Relaxed structures from a DFT study of an adlayer of EtCp on Si-terminated NiSi2(111)

They can include metastable forms and reference structures, such as a clean host or a free molecule. Learned potentials proposed many of the starting structures, and made any amorphous part.

A slab (C7H9Ni36Si72), relaxed in rev-vdW-DF2 with the first 54 atoms held:
124
Lattice="11.5344 0 0 -5.7672 9.9891 0 0 0 32.5" pbc="T T F"
Si 0 2.22 6
Si 3.845 2.22 6
Si 7.69 2.22 6
Si -1.922 5.55 6
Si 1.922 5.55 6
Si 5.767 5.55 6
Si -3.845 8.879 6
Si 0 8.879 6
Si 3.845 8.879 6
Ni 1.922 1.11 6.785
Ni 5.767 1.11 6.785
Ni 9.612 1.11 6.785
Ni 0 4.44 6.785
Ni 3.845 4.44 6.785
Ni 7.69 4.44 6.785
Ni -1.922 7.769 6.785
Ni 1.922 7.769 6.785
Ni 5.767 7.769 6.785
Si 0 0 7.57
Si 3.845 0 7.57
Si 7.69 0 7.57
Si -1.922 3.33 7.57
Si 1.922 3.33 7.57
Si 5.767 3.33 7.57
Si -3.845 6.659 7.57
Si 0 6.659 7.57
Si 3.845 6.659 7.57
Si 1.922 1.11 9.139
Si 5.767 1.11 9.139
Si 9.612 1.11 9.139
Si 0 4.44 9.139
Si 3.845 4.44 9.139
Si 7.69 4.44 9.139
Si -1.922 7.769 9.139
Si 1.922 7.769 9.139
Si 5.767 7.769 9.139
Ni 0 0 9.924
Ni 3.845 0 9.924
Ni 7.69 0 9.924
Ni -1.922 3.33 9.924
Ni 1.922 3.33 9.924
Ni 5.767 3.33 9.924
Ni -3.845 6.659 9.924
Ni 0 6.659 9.924
Ni 3.845 6.659 9.924
Si 0 2.22 10.709
Si 3.845 2.22 10.709
Si 7.69 2.22 10.709
Si -1.922 5.55 10.709
Si 1.922 5.55 10.709
Si 5.767 5.55 10.709
Si -3.845 8.879 10.709
Si 0 8.879 10.709
Si 3.845 8.879 10.709
Si -1.911 3.309 12.266
Si 1.96 3.332 12.274
Si 5.814 3.319 12.284
Si -3.823 6.625 12.268
Si 0.033 6.641 12.28
Si 3.877 6.643 12.281
Si -1.869 9.964 12.275
Si 1.956 9.965 12.281
Si 5.78 9.959 12.264
Ni 0.003 2.215 13.036
Ni -1.903 5.519 13.047
Ni -3.815 8.827 13.041
Ni 3.906 2.215 13.063
Ni 7.728 2.19 13.09
Ni 1.958 5.537 13.067
Ni 5.799 5.535 13.089
Ni 0.039 8.855 13.069
Ni 3.883 8.861 13.07
Si 1.946 1.086 13.578
Si 0.029 4.431 13.832
Si -1.879 7.731 13.827
Si 5.817 1.077 13.882
Si 9.652 1.081 13.889
Si 3.881 4.433 13.882
Si 7.72 4.412 13.875
Si 5.799 7.75 13.889
Si 1.969 7.752 13.875
Si 0.068 2.191 15.418
Si -1.871 5.506 15.426
Si -3.778 8.844 15.419
Si 3.982 2.233 15.476
Si 7.774 2.166 15.484
Si 1.98 5.536 15.471
Si 5.823 5.55 15.483
Si 0.074 8.836 15.474
Si 3.901 8.845 15.475
Ni 2.059 1.118 15.748
Ni 0.052 4.412 16.124
Ni -1.859 7.715 16.116
Ni 5.846 1.057 16.204
Ni 9.731 1.062 16.216
Ni 3.9 4.437 16.201
Ni 7.742 4.399 16.184
Ni 1.987 7.74 16.186
Ni 5.845 7.793 16.216
Si -1.964 9.965 16.848
Si 0.281 0.094 16.949
Si 1.955 3.202 16.858
Si -1.844 3.3 16.897
Si 5.814 3.293 16.93
Si -3.774 6.637 16.893
Si 0.047 6.617 16.896
Si 3.919 6.655 16.935
Si 2.014 9.958 16.936
C 1.384 0.721 18.475
C 2.832 0.131 18.592
C 1.644 2.267 18.602
H 0.788 2.807 19.038
H -2.92 9.097 19.002
H 5.517 0.359 19.323
H 0.863 0.428 19.411
C 3.55 1.139 19.429
C 2.888 2.322 19.414
H 3.239 3.24 19.887
H 5.797 2.765 20.026
C 4.85 0.807 20.088
C 5.56 1.978 20.759
H -1.094 9.984 20.819
H 6.504 1.649 21.215
H 4.94 2.426 21.55

A slab (C7H9Ni36Si72), relaxed in rev-vdW-DF2 with the first 54 atoms held:
124
Lattice="11.5344 0 0 -5.7672 9.9891 0 0 0 32.5" pbc="T T F"
Si 0 2.22 6
Si 3.845 2.22 6
Si 7.69 2.22 6
Si -1.922 5.55 6
Si 1.922 5.55 6
Si 5.767 5.55 6
Si -3.845 8.879 6
Si 0 8.879 6
Si 3.845 8.879 6
Ni 1.922 1.11 6.785
Ni 5.767 1.11 6.785
Ni 9.612 1.11 6.785
Ni 0 4.44 6.785
Ni 3.845 4.44 6.785
Ni 7.69 4.44 6.785
Ni -1.922 7.769 6.785
Ni 1.922 7.769 6.785
Ni 5.767 7.769 6.785
Si 0 0 7.57
Si 3.845 0 7.57
Si 7.69 0 7.57
Si -1.922 3.33 7.57
Si 1.922 3.33 7.57
Si 5.767 3.33 7.57
Si -3.845 6.659 7.57
Si 0 6.659 7.57
Si 3.845 6.659 7.57
Si 1.922 1.11 9.139
Si 5.767 1.11 9.139
Si 9.612 1.11 9.139
Si 0 4.44 9.139
Si 3.845 4.44 9.139
Si 7.69 4.44 9.139
Si -1.922 7.769 9.139
Si 1.922 7.769 9.139
Si 5.767 7.769 9.139
Ni 0 0 9.924
Ni 3.845 0 9.924
Ni 7.69 0 9.924
Ni -1.922 3.33 9.924
Ni 1.922 3.33 9.924
Ni 5.767 3.33 9.924
Ni -3.845 6.659 9.924
Ni 0 6.659 9.924
Ni 3.845 6.659 9.924
Si 0 2.22 10.709
Si 3.845 2.22 10.709
Si 7.69 2.22 10.709
Si -1.922 5.55 10.709
Si 1.922 5.55 10.709
Si 5.767 5.55 10.709
Si -3.845 8.879 10.709
Si 0 8.879 10.709
Si 3.845 8.879 10.709
Si -1.869 3.305 12.275
Si 1.956 3.307 12.282
Si 5.78 3.301 12.264
Si 3.857 6.641 12.266
Si -3.806 6.663 12.273
Si 0.046 6.65 12.284
Si -5.734 9.971 12.28
Si -1.89 9.974 12.281
Si 1.943 9.956 12.268
Ni 7.719 2.168 13.04
Ni 5.772 5.545 13.036
Ni 3.863 8.852 13.047
Ni 0.04 2.196 13.068
Ni 3.884 2.202 13.07
Ni -1.861 5.546 13.063
Ni 1.961 5.522 13.089
Ni -3.808 8.866 13.069
Ni 0.031 8.867 13.09
Si 7.714 4.416 13.577
Si 9.655 1.076 13.831
Si 5.794 7.763 13.828
Si 1.969 1.094 13.875
Si 5.8 1.093 13.891
Si 0.05 4.408 13.88
Si 3.884 4.412 13.888
Si 1.953 7.745 13.875
Si -1.885 7.763 13.883
Si 7.757 2.192 15.421
Si 5.833 5.525 15.416
Si 3.892 8.847 15.426
Si 0.075 2.18 15.472
Si 3.901 2.189 15.475
Si 2.009 5.501 15.483
Si -1.783 5.563 15.476
Si -3.787 8.868 15.473
Si 0.054 8.883 15.484
Ni 7.826 4.453 15.748
Ni 9.673 1.068 16.123
Ni 5.812 7.751 16.117
Ni 1.988 1.082 16.186
Ni 5.844 1.138 16.218
Ni 0.085 4.39 16.201
Ni 3.965 4.395 16.215
Ni 1.973 7.736 16.184
Ni -1.869 7.766 16.204
Si 7.708 6.537 16.848
Si 3.919 0 16.934
Si 2.014 3.301 16.936
Si 9.577 3.322 16.856
Si 0.049 6.623 16.93
Si 3.92 6.635 16.895
Si -5.722 9.953 16.896
Si 1.994 9.973 16.896
Si 6.049 3.429 16.95
C 7.143 4.074 18.476
C 8.611 3.522 18.601
C 7.361 5.622 18.595
H 8.649 2.511 19.035
H 6.486 6.149 19.008
H -2.607 7.826 19.319
H 6.63 3.77 19.412
C -2.249 4.57 19.411
C -2.939 5.737 19.428
H -1.278 4.41 19.883
H -0.398 6.841 20.037
C -2.566 7.026 20.086
C -1.201 7.041 20.764
H -3.359 7.29 20.811
H -1.004 8.022 21.219
H -1.136 6.282 21.558

A slab (C7H9Ni36Si72), relaxed in rev-vdW-DF2 with the first 54 atoms held:
124
Lattice="11.5344 0 0 -5.7672 9.9891 0 0 0 32.5" pbc="T T F"
Si 0 2.22 6
Si 3.845 2.22 6
Si 7.69 2.22 6
Si -1.922 5.55 6
Si 1.922 5.55 6
Si 5.767 5.55 6
Si -3.845 8.879 6
Si 0 8.879 6
Si 3.845 8.879 6
Ni 1.922 1.11 6.785
Ni 5.767 1.11 6.785
Ni 9.612 1.11 6.785
Ni 0 4.44 6.785
Ni 3.845 4.44 6.785
Ni 7.69 4.44 6.785
Ni -1.922 7.769 6.785
Ni 1.922 7.769 6.785
Ni 5.767 7.769 6.785
Si 0 0 7.57
Si 3.845 0 7.57
Si 7.69 0 7.57
Si -1.922 3.33 7.57
Si 1.922 3.33 7.57
Si 5.767 3.33 7.57
Si -3.845 6.659 7.57
Si 0 6.659 7.57
Si 3.845 6.659 7.57
Si 1.922 1.11 9.139
Si 5.767 1.11 9.139
Si 9.612 1.11 9.139
Si 0 4.44 9.139
Si 3.845 4.44 9.139
Si 7.69 4.44 9.139
Si -1.922 7.769 9.139
Si 1.922 7.769 9.139
Si 5.767 7.769 9.139
Ni 0 0 9.924
Ni 3.845 0 9.924
Ni 7.69 0 9.924
Ni -1.922 3.33 9.924
Ni 1.922 3.33 9.924
Ni 5.767 3.33 9.924
Ni -3.845 6.659 9.924
Ni 0 6.659 9.924
Ni 3.845 6.659 9.924
Si 0 2.22 10.709
Si 3.845 2.22 10.709
Si 7.69 2.22 10.709
Si -1.922 5.55 10.709
Si 1.922 5.55 10.709
Si 5.767 5.55 10.709
Si -3.845 8.879 10.709
Si 0 8.879 10.709
Si 3.845 8.879 10.709
Si 7.728 0.004 12.273
Si -1.89 3.314 12.281
Si 1.944 3.296 12.268
Si 5.8 3.312 12.28
Si -3.811 6.637 12.281
Si 0.013 6.631 12.264
Si 3.898 6.636 12.275
Si -5.721 9.979 12.284
Si -1.91 9.969 12.266
Ni 3.865 2.191 13.048
Ni 1.952 5.499 13.04
Ni 0.004 8.875 13.036
Ni 0.032 2.206 13.09
Ni 7.726 2.208 13.067
Ni -1.884 5.532 13.07
Ni 5.807 5.527 13.069
Ni -3.806 8.851 13.089
Ni 3.906 8.876 13.063
Si 1.947 7.746 13.579
Si 5.796 1.103 13.832
Si 3.888 4.403 13.827
Si 1.954 1.084 13.875
Si 9.648 1.104 13.883
Si 0.032 4.421 13.888
Si 7.736 4.423 13.875
Si -1.883 7.742 13.888
Si 5.817 7.739 13.88
Si 3.896 2.179 15.427
Si 1.99 5.517 15.418
Si 0.068 8.854 15.418
Si 0.056 2.221 15.483
Si 7.747 2.208 15.472
Si -1.867 5.517 15.474
Si 5.842 5.508 15.473
Si -3.761 8.829 15.483
Si 3.983 8.895 15.476
Ni 2.059 7.781 15.75
Ni 5.819 1.085 16.125
Ni 3.908 4.388 16.117
Ni 1.975 1.073 16.184
Ni 9.667 1.109 16.203
Ni 7.754 4.412 16.185
Ni 0.077 4.465 16.214
Ni -1.804 7.724 16.214
Ni 5.847 7.719 16.203
Si 3.806 6.639 16.844
Si -1.848 3.328 16.934
Si 1.994 3.31 16.893
Si 5.814 3.291 16.897
Si -3.752 6.63 16.935
Si 0.277 6.754 16.944
Si 1.954 9.864 16.863
Si -5.719 9.956 16.933
Si -1.844 9.962 16.896
C 1.377 7.38 18.469
C 2.827 6.793 18.587
C 1.63 8.925 18.607
H 2.835 5.766 18.982
H 0.768 9.462 19.033
H 5.621 7.426 19.297
H 0.859 7.08 19.404
C 3.536 7.795 19.437
C 2.864 8.973 19.432
H 3.212 9.884 19.925
C 4.851 7.51 20.09
H 4.698 5.336 20.299
H 5.14 8.376 20.708
C 4.87 6.224 20.925
H 5.847 6.097 21.412
H 4.097 6.244 21.708

A slab (C7H9Ni36Si72), relaxed in rev-vdW-DF2 with the first 54 atoms held:
124
Lattice="11.5344 0 0 -5.7672 9.9891 0 0 0 32.5" pbc="T T F"
Si 0 2.22 6
Si 3.845 2.22 6
Si 7.69 2.22 6
Si -1.922 5.55 6
Si 1.922 5.55 6
Si 5.767 5.55 6
Si -3.845 8.879 6
Si 0 8.879 6
Si 3.845 8.879 6
Ni 1.922 1.11 6.785
Ni 5.767 1.11 6.785
Ni 9.612 1.11 6.785
Ni 0 4.44 6.785
Ni 3.845 4.44 6.785
Ni 7.69 4.44 6.785
Ni -1.922 7.769 6.785
Ni 1.922 7.769 6.785
Ni 5.767 7.769 6.785
Si 0 0 7.57
Si 3.845 0 7.57
Si 7.69 0 7.57
Si -1.922 3.33 7.57
Si 1.922 3.33 7.57
Si 5.767 3.33 7.57
Si -3.845 6.659 7.57
Si 0 6.659 7.57
Si 3.845 6.659 7.57
Si 1.922 1.11 9.139
Si 5.767 1.11 9.139
Si 9.612 1.11 9.139
Si 0 4.44 9.139
Si 3.845 4.44 9.139
Si 7.69 4.44 9.139
Si -1.922 7.769 9.139
Si 1.922 7.769 9.139
Si 5.767 7.769 9.139
Ni 0 0 9.924
Ni 3.845 0 9.924
Ni 7.69 0 9.924
Ni -1.922 3.33 9.924
Ni 1.922 3.33 9.924
Ni 5.767 3.33 9.924
Ni -3.845 6.659 9.924
Ni 0 6.659 9.924
Ni 3.845 6.659 9.924
Si 0 2.22 10.709
Si 3.845 2.22 10.709
Si 7.69 2.22 10.709
Si -1.922 5.55 10.709
Si 1.922 5.55 10.709
Si 5.767 5.55 10.709
Si -3.845 8.879 10.709
Si 0 8.879 10.709
Si 3.845 8.879 10.709
Si -1.885 3.314 12.284
Si 1.945 3.312 12.284
Si 5.797 3.297 12.274
Si -3.805 6.648 12.276
Si 3.865 6.648 12.276
Si 0.031 6.671 12.278
Si -5.736 9.974 12.287
Si -1.883 9.964 12.273
Si 1.946 9.967 12.273
Ni 3.881 2.18 13.037
Ni 7.718 2.183 13.036
Ni 5.798 5.53 13.039
Ni -1.876 5.556 13.046
Ni 1.939 5.551 13.045
Ni 0.031 2.199 13.065
Ni -3.796 8.858 13.056
Ni 0.035 8.884 13.125
Ni 3.863 8.858 13.055
Si 3.861 4.409 13.766
Si 7.739 4.41 13.764
Si 5.801 7.762 13.792
Si 1.966 1.087 13.869
Si 5.802 1.121 13.943
Si 9.636 1.085 13.868
Si 0.034 4.426 13.858
Si -1.885 7.757 13.911
Si 1.957 7.754 13.91
Si 7.749 2.175 15.446
Si 5.823 5.508 15.401
Si 0.055 2.191 15.458
Si 3.894 2.179 15.45
Si -1.852 5.541 15.453
Si 1.959 5.542 15.454
Si -3.785 8.846 15.472
Si 3.894 8.845 15.47
Si 0.052 8.889 15.528
Ni 3.846 4.382 16.001
Ni 7.795 4.378 15.998
Ni 5.822 7.735 16.043
Ni 1.97 1.072 16.172
Ni 9.674 1.069 16.171
Ni 0.053 4.418 16.162
Ni -1.88 7.747 16.235
Ni 1.987 7.748 16.231
Ni 5.821 1.163 16.286
Si 7.749 0.001 16.934
Si -1.885 3.306 16.88
Si 1.987 3.31 16.885
Si 3.981 6.534 16.943
Si 7.664 6.532 16.945
Si 0.054 6.626 16.923
Si -5.714 9.908 16.898
Si -1.881 9.986 16.938
Si 5.819 3.671 17.09
C 5.821 4.982 18.63
C 7.05 5.944 18.741
C 4.604 5.957 18.743
H 3.723 5.489 19.214
H 7.928 5.461 19.201
H 3.643 8.59 19.162
H 5.82 4.356 19.543
C 5.151 7.136 19.49
C 6.504 7.113 19.488
H -4.391 7.904 19.887
C 4.246 8.205 20.012
H 5.634 9.884 20.025
H 3.501 7.744 20.688
C 4.943 9.368 20.71
H 9.977 0.117 21.062
H 5.523 9.023 21.579

A slab (C7H9Ni36Si72), relaxed in rev-vdW-DF2 with the first 54 atoms held:
124
Lattice="11.5344 0 0 -5.7672 9.9891 0 0 0 32.5" pbc="T T F"
Si 0 2.22 6
Si 3.845 2.22 6
Si 7.69 2.22 6
Si -1.922 5.55 6
Si 1.922 5.55 6
Si 5.767 5.55 6
Si -3.845 8.879 6
Si 0 8.879 6
Si 3.845 8.879 6
Ni 1.922 1.11 6.785
Ni 5.767 1.11 6.785
Ni 9.612 1.11 6.785
Ni 0 4.44 6.785
Ni 3.845 4.44 6.785
Ni 7.69 4.44 6.785
Ni -1.922 7.769 6.785
Ni 1.922 7.769 6.785
Ni 5.767 7.769 6.785
Si 0 0 7.57
Si 3.845 0 7.57
Si 7.69 0 7.57
Si -1.922 3.33 7.57
Si 1.922 3.33 7.57
Si 5.767 3.33 7.57
Si -3.845 6.659 7.57
Si 0 6.659 7.57
Si 3.845 6.659 7.57
Si 1.922 1.11 9.139
Si 5.767 1.11 9.139
Si 9.612 1.11 9.139
Si 0 4.44 9.139
Si 3.845 4.44 9.139
Si 7.69 4.44 9.139
Si -1.922 7.769 9.139
Si 1.922 7.769 9.139
Si 5.767 7.769 9.139
Ni 0 0 9.924
Ni 3.845 0 9.924
Ni 7.69 0 9.924
Ni -1.922 3.33 9.924
Ni 1.922 3.33 9.924
Ni 5.767 3.33 9.924
Ni -3.845 6.659 9.924
Ni 0 6.659 9.924
Ni 3.845 6.659 9.924
Si 0 2.22 10.709
Si 3.845 2.22 10.709
Si 7.69 2.22 10.709
Si -1.922 5.55 10.709
Si 1.922 5.55 10.709
Si 5.767 5.55 10.709
Si -3.845 8.879 10.709
Si 0 8.879 10.709
Si 3.845 8.879 10.709
Si -1.891 3.333 12.265
Si 1.956 3.327 12.268
Si 5.79 3.331 12.266
Si -3.809 6.643 12.281
Si 0.028 6.639 12.28
Si 3.878 6.624 12.285
Si -5.722 9.955 12.277
Si -1.893 9.969 12.28
Si 1.942 9.954 12.275
Ni 0.054 2.218 13.045
Ni 3.873 2.219 13.041
Ni 7.697 2.22 13.034
Ni -1.888 5.526 13.07
Ni 1.947 5.528 13.086
Ni 5.814 5.53 13.092
Ni 3.88 8.827 13.067
Ni -3.806 8.857 13.069
Ni 0.029 8.854 13.064
Si 9.642 1.099 13.591
Si 1.97 1.09 13.83
Si 5.785 1.093 13.813
Si 0.029 4.42 13.894
Si 3.881 4.428 13.868
Si 7.738 4.419 13.895
Si -1.887 7.738 13.875
Si 1.946 7.74 13.877
Si 5.822 7.742 13.889
Si 0.056 2.175 15.434
Si 3.899 2.201 15.414
Si 7.758 2.179 15.412
Si -1.865 5.521 15.476
Si 1.945 5.508 15.475
Si 5.863 5.502 15.487
Si 3.911 8.749 15.486
Si -3.778 8.84 15.478
Si 0.037 8.836 15.463
Ni 9.678 0.977 15.766
Ni 1.99 1.086 16.119
Ni 5.808 1.089 16.095
Ni 0.014 4.361 16.222
Ni 3.905 4.42 16.174
Ni 7.801 4.354 16.226
Ni -1.867 7.733 16.185
Ni 1.948 7.725 16.195
Ni 5.857 7.721 16.216
Si 7.791 0.044 16.821
Si -0.005 0.039 16.903
Si 1.984 3.289 16.865
Si 5.829 3.278 16.889
Si -3.767 6.594 16.942
Si 0.038 6.599 16.936
Si 3.897 6.635 16.933
Si -1.858 9.977 16.877
Si 9.676 3.018 16.982
C 9.635 1.725 18.505
C 8.379 0.781 18.572
C 10.858 0.731 18.692
H 0.932 2.168 18.926
H 7.488 1.279 18.985
H -3.82 9.776 19.075
C 3.104 9.606 19.349
H 9.603 2.325 19.439
C 4.451 9.552 19.369
C 0.475 1.345 19.504
H 5.031 8.737 19.801
H 2.44 8.844 19.76
C 1.556 0.359 19.934
H 2.406 0.889 20.386
H 0.031 1.817 20.401
H -4.587 9.625 20.673

A slab (C14H18Ni36Si72), relaxed in rev-vdW-DF2 with the first 54 atoms held:
140
Lattice="11.5344 0 0 -5.7672 9.9891 0 0 0 32.5" pbc="T T F"
Si 0 2.22 6
Si 3.845 2.22 6
Si 7.69 2.22 6
Si -1.922 5.55 6
Si 1.922 5.55 6
Si 5.767 5.55 6
Si -3.845 8.879 6
Si 0 8.879 6
Si 3.845 8.879 6
Ni 1.922 1.11 6.785
Ni 5.767 1.11 6.785
Ni 9.612 1.11 6.785
Ni 0 4.44 6.785
Ni 3.845 4.44 6.785
Ni 7.69 4.44 6.785
Ni -1.922 7.769 6.785
Ni 1.922 7.769 6.785
Ni 5.767 7.769 6.785
Si 0 0 7.57
Si 3.845 0 7.57
Si 7.69 0 7.57
Si -1.922 3.33 7.57
Si 1.922 3.33 7.57
Si 5.767 3.33 7.57
Si -3.845 6.659 7.57
Si 0 6.659 7.57
Si 3.845 6.659 7.57
Si 1.922 1.11 9.139
Si 5.767 1.11 9.139
Si 9.612 1.11 9.139
Si 0 4.44 9.139
Si 3.845 4.44 9.139
Si 7.69 4.44 9.139
Si -1.922 7.769 9.139
Si 1.922 7.769 9.139
Si 5.767 7.769 9.139
Ni 0 0 9.924
Ni 3.845 0 9.924
Ni 7.69 0 9.924
Ni -1.922 3.33 9.924
Ni 1.922 3.33 9.924
Ni 5.767 3.33 9.924
Ni -3.845 6.659 9.924
Ni 0 6.659 9.924
Ni 3.845 6.659 9.924
Si 0 2.22 10.709
Si 3.845 2.22 10.709
Si 7.69 2.22 10.709
Si -1.922 5.55 10.709
Si 1.922 5.55 10.709
Si 5.767 5.55 10.709
Si -3.845 8.879 10.709
Si 0 8.879 10.709
Si 3.845 8.879 10.709
Si 7.727 0 12.284
Si -1.912 3.316 12.278
Si 1.95 3.32 12.273
Si 5.816 3.322 12.288
Si -3.827 6.628 12.279
Si 0.009 6.633 12.274
Si 3.894 6.64 12.286
Si -5.739 9.969 12.281
Si -1.886 9.963 12.271
Ni 3.896 2.206 13.034
Ni -1.909 5.528 13.045
Ni 1.949 5.515 13.037
Ni 0.014 8.868 13.037
Ni 0.006 2.22 13.057
Ni 7.726 2.2 13.086
Ni 5.799 5.533 13.086
Ni -3.806 8.831 13.069
Ni 3.903 8.876 13.059
Si 1.952 1.093 13.626
Si 1.956 7.754 13.621
Si 5.805 1.091 13.876
Si 9.646 1.095 13.919
Si 0.015 4.439 13.864
Si 3.882 4.413 13.858
Si 7.723 4.419 13.904
Si -1.875 7.731 13.886
Si 5.811 7.744 13.915
Si 1.982 5.527 15.435
Si 0.083 8.841 15.449
Si 0.047 2.224 15.455
Si 3.954 2.201 15.452
Si 7.757 2.189 15.512
Si -1.889 5.516 15.452
Si 5.83 5.522 15.507
Si -3.749 8.822 15.476
Si 3.983 8.891 15.514
Ni 2.023 1.102 15.803
Ni 2.066 7.776 15.79
Ni 3.888 4.39 16.147
Ni 5.825 1.062 16.18
Ni 9.707 1.094 16.242
Ni 7.739 4.407 16.21
Ni 0.052 4.473 16.159
Ni -1.8 7.717 16.194
Ni 5.865 7.757 16.235
Si 1.931 3.214 16.883
Si 3.824 6.639 16.875
Si 1.969 9.855 16.921
Si -1.959 9.987 16.922
Si 0.247 0.077 16.985
Si -1.837 3.328 16.957
Si 5.79 3.282 16.958
Si -3.741 6.643 16.966
Si 0.267 6.729 16.973
C 1.331 0.733 18.512
C 1.391 7.327 18.504
C 1.522 2.287 18.628
C 2.847 6.761 18.618
C 1.634 8.866 18.648
C 2.806 0.21 18.666
H 0.618 2.807 18.983
H 2.877 5.728 18.998
H -2.915 9.182 19.092
H 0.762 9.388 19.061
H 5.657 7.712 19.306
H 5.507 0.938 19.408
H 0.876 7.018 19.441
H 0.814 0.435 19.451
C 3.436 1.255 19.53
C 2.705 2.396 19.51
C 3.545 7.761 19.478
C 2.853 8.929 19.487
H 5.057 5.362 19.786
H 2.982 3.322 20.018
H 3.191 9.845 19.98
C 4.892 7.516 20.086
C 4.749 1.041 20.209
H 5.326 3.1 20.61
C 5.104 6.094 20.609
H 4.734 0.068 20.736
H 5.066 8.257 20.884
H 6.094 5.994 21.077
C 5.19 2.154 21.153
H 4.343 5.819 21.356
H 6.15 1.902 21.626
H 4.452 2.322 21.951

A slab (C14H18Ni36Si72), relaxed in rev-vdW-DF2 with the first 54 atoms held:
140
Lattice="11.5344 0 0 -5.7672 9.9891 0 0 0 32.5" pbc="T T F"
Si 0 2.22 6
Si 3.845 2.22 6
Si 7.69 2.22 6
Si -1.922 5.55 6
Si 1.922 5.55 6
Si 5.767 5.55 6
Si -3.845 8.879 6
Si 0 8.879 6
Si 3.845 8.879 6
Ni 1.922 1.11 6.785
Ni 5.767 1.11 6.785
Ni 9.612 1.11 6.785
Ni 0 4.44 6.785
Ni 3.845 4.44 6.785
Ni 7.69 4.44 6.785
Ni -1.922 7.769 6.785
Ni 1.922 7.769 6.785
Ni 5.767 7.769 6.785
Si 0 0 7.57
Si 3.845 0 7.57
Si 7.69 0 7.57
Si -1.922 3.33 7.57
Si 1.922 3.33 7.57
Si 5.767 3.33 7.57
Si -3.845 6.659 7.57
Si 0 6.659 7.57
Si 3.845 6.659 7.57
Si 1.922 1.11 9.139
Si 5.767 1.11 9.139
Si 9.612 1.11 9.139
Si 0 4.44 9.139
Si 3.845 4.44 9.139
Si 7.69 4.44 9.139
Si -1.922 7.769 9.139
Si 1.922 7.769 9.139
Si 5.767 7.769 9.139
Ni 0 0 9.924
Ni 3.845 0 9.924
Ni 7.69 0 9.924
Ni -1.922 3.33 9.924
Ni 1.922 3.33 9.924
Ni 5.767 3.33 9.924
Ni -3.845 6.659 9.924
Ni 0 6.659 9.924
Ni 3.845 6.659 9.924
Si 0 2.22 10.709
Si 3.845 2.22 10.709
Si 7.69 2.22 10.709
Si -1.922 5.55 10.709
Si 1.922 5.55 10.709
Si 5.767 5.55 10.709
Si -3.845 8.879 10.709
Si 0 8.879 10.709
Si 3.845 8.879 10.709
Si -1.878 3.337 12.273
Si 1.927 3.332 12.275
Si 5.792 3.321 12.268
Si -3.814 6.639 12.293
Si 3.863 6.637 12.293
Si 0.026 6.654 12.292
Si -5.743 9.969 12.291
Si -1.899 9.955 12.277
Si 1.956 9.961 12.277
Ni 3.84 2.207 13.001
Ni 7.746 2.215 13.001
Ni 3.86 8.854 13.049
Ni 0.023 2.208 13.052
Ni 1.941 5.545 13.077
Ni 5.793 5.519 13.059
Ni -1.89 5.553 13.078
Ni -3.805 8.856 13.054
Ni 0.031 8.862 13.109
Si 5.793 1.139 13.692
Si 3.859 4.409 13.843
Si 7.731 4.412 13.848
Si 5.794 7.749 13.809
Si 1.95 1.091 13.85
Si 9.635 1.089 13.851
Si 0.024 4.429 13.891
Si 1.963 7.747 13.939
Si -1.902 7.75 13.942
Si 3.89 2.144 15.393
Si 7.736 2.146 15.398
Si 0.042 2.179 15.439
Si -1.908 5.497 15.509
Si 1.991 5.494 15.509
Si 5.812 5.466 15.458
Si 0.043 8.736 15.541
Si -3.82 8.81 15.49
Si 3.904 8.812 15.486
Ni 5.815 0.972 15.864
Ni 9.682 1.048 16.131
Ni 1.939 1.05 16.125
Ni 3.908 4.307 16.117
Ni 7.716 4.309 16.125
Ni 5.808 7.69 16.054
Ni 0.04 4.402 16.188
Ni -1.923 7.71 16.266
Ni 2.008 7.705 16.26
Si 3.935 0.07 16.888
Si 7.682 0.061 16.904
Si 1.984 3.257 16.902
Si 9.631 3.252 16.907
Si 5.811 9.902 16.906
Si 3.977 6.518 16.997
Si 7.637 6.523 17.014
Si 0.043 6.621 16.99
Si 5.813 3.665 17.436
C 5.801 1.95 18.501
C 4.579 0.971 18.59
C 7.012 0.952 18.605
C 5.803 5.116 18.794
C 4.581 6.083 18.838
C 7.02 6.093 18.854
H 7.929 1.431 18.985
H 3.661 1.46 18.954
H 3.629 8.753 19.073
H 3.696 5.636 19.324
H 7.901 5.645 19.346
H -2.264 8.486 19.32
H 5.801 2.413 19.517
C 5.107 7.307 19.519
C 6.461 7.3 19.528
C -0.672 9.866 19.458
C 0.686 9.862 19.453
H 5.799 4.575 19.764
H -4.454 8.121 19.892
H 1.308 9.109 19.938
H 11.334 0.096 19.987
C 4.186 8.398 19.967
H -0.312 7.129 20.12
C -1.595 8.885 20.11
H 3.41 7.958 20.623
C 4.851 9.584 20.658
C -0.917 7.722 20.825
H -2.261 9.43 20.806
H 9.868 0.34 20.96
H -1.666 7.052 21.272
H -0.255 8.073 21.631
H 5.395 9.265 21.561
